Relaxed surfaces of CaGa2P2 (P63/mmc)

Miller indices refer to the conventional cell with roughly a = 3.8 Å, c = 16.4 Å. A slab's termination, or an adsorbate's site, needn't be the most stable one. Unless it was free, the lattice is the bulk crystal's, which may come from another functional.

A (11-20) slab with H added as an adsorbate (8 Ca, 16 Ga, 1 H and 16 P atoms), relaxed in r2SCAN+rVV10 with the first 20 atoms held:
41
Lattice="6.6288 0 0 0 16.3361 0 0 0 20.7607" pbc="T T F"
P 4.518 1.763 6.172
P 4.518 6.405 6.172
P 2.11 9.931 6.172
P 2.11 14.573 6.172
Ca 0 0 6.3
Ca 0 8.168 6.3
Ga 2.644 2.885 6.741
Ga 2.644 5.283 6.741
Ga 3.985 11.053 6.741
Ga 3.985 13.451 6.741
Ga 5.53 2.859 8.032
Ga 5.53 5.309 8.032
Ga 1.099 11.027 8.032
Ga 1.099 13.477 8.032
Ca 3.314 0 8.074
Ca 3.314 8.168 8.074
P 1.102 1.861 8.168
P 1.102 6.307 8.168
P 5.527 10.029 8.168
P 5.527 14.475 8.168
P 2.181 10.112 10
P 4.44 1.852 10.092
P 4.417 6.338 10.102
P 2.195 14.391 10.096
Ga 2.247 2.857 10.23
Ga 2.242 5.333 10.231
Ca 6.608 8.23 10.187
Ga 4.424 10.974 10.214
Ga 4.415 13.446 10.208
Ca 0.02 16.274 10.195
Ga 5.996 2.895 11.505
Ga 5.965 5.315 11.504
Ga 0.721 13.258 11.611
Ga 0.977 10.857 11.966
Ca 3.335 16.248 11.958
P 1.232 1.742 12.066
P 1.221 6.429 12.055
Ca 3.177 8.464 12.1
P 5.446 9.995 12.07
P 5.462 14.491 12.055
H 1.892 10.229 13.128

A (11-20) slab with H added as an adsorbate (8 Ca, 16 Ga, 1 H and 16 P atoms, net moment 1 μB), relaxed in r2SCAN+rVV10 with the first 20 atoms held:
41
Lattice="6.6288 0 0 0 16.3361 0 0 0 20.7607" pbc="T T F"
P 4.518 1.763 6.172
P 4.518 6.405 6.172
P 2.11 9.931 6.172
P 2.11 14.573 6.172
Ca 0 0 6.3
Ca 0 8.168 6.3
Ga 2.644 2.885 6.741
Ga 2.644 5.283 6.741
Ga 3.985 11.053 6.741
Ga 3.985 13.451 6.741
Ga 5.53 2.859 8.032
Ga 5.53 5.309 8.032
Ga 1.099 11.027 8.032
Ga 1.099 13.477 8.032
Ca 3.314 0 8.074
Ca 3.314 8.168 8.074
P 1.102 1.861 8.168
P 1.102 6.307 8.168
P 5.527 10.029 8.168
P 5.527 14.475 8.168
P 4.439 1.885 10.016
Ga 2.24 2.876 10.082
P 4.439 6.253 10.1
P 2.203 10 10.101
P 2.213 14.537 10.127
Ca 6.613 0.036 10.154
Ga 2.227 5.31 10.182
Ca 6.624 8.106 10.215
Ga 4.389 11.03 10.233
Ga 4.401 13.495 10.238
Ga 0.639 11.043 11.493
Ga 0.672 13.45 11.494
Ga 5.899 5.127 11.591
Ca 3.412 0.115 11.985
P 1.157 1.926 12.04
Ga 5.497 2.762 11.97
Ca 3.302 8.09 11.958
P 1.191 6.273 12.081
P 5.4 9.914 12.08
P 5.449 14.608 12.073
H 1.589 2.998 12.863

A (11-20) slab (8 Ca, 16 Ga and 16 P atoms), relaxed in r2SCAN+rVV10 with the first 20 atoms held:
40
Lattice="6.6288 0 0 0 16.3361 0 0 0 20.7607" pbc="T T F"
P 4.518 1.763 6.172
P 4.518 6.405 6.172
P 2.11 9.931 6.172
P 2.11 14.573 6.172
Ca 0 0 6.3
Ca 0 8.168 6.3
Ga 2.644 2.885 6.741
Ga 2.644 5.283 6.741
Ga 3.985 11.053 6.741
Ga 3.985 13.451 6.741
Ga 5.53 2.859 8.032
Ga 5.53 5.309 8.032
Ga 1.099 11.027 8.032
Ga 1.099 13.477 8.032
Ca 3.314 0 8.074
Ca 3.314 8.168 8.074
P 1.102 1.861 8.168
P 1.102 6.307 8.168
P 5.527 10.029 8.168
P 5.527 14.475 8.168
P 4.416 1.86 10.09
P 4.416 6.308 10.09
P 2.213 10.028 10.09
P 2.212 14.476 10.091
Ca 0 -0.001 10.185
Ga 2.216 2.859 10.23
Ga 2.216 5.309 10.229
Ca 0 8.169 10.184
Ga 4.413 11.028 10.229
Ga 4.412 13.477 10.228
Ga 5.965 2.885 11.508
Ga 5.965 5.282 11.507
Ga 0.664 11.054 11.508
Ga 0.663 13.449 11.508
Ca 3.314 -0.001 11.955
Ca 3.314 8.169 11.955
P 1.205 1.762 12.091
P 1.206 6.406 12.09
P 5.425 9.929 12.09
P 5.423 14.574 12.089
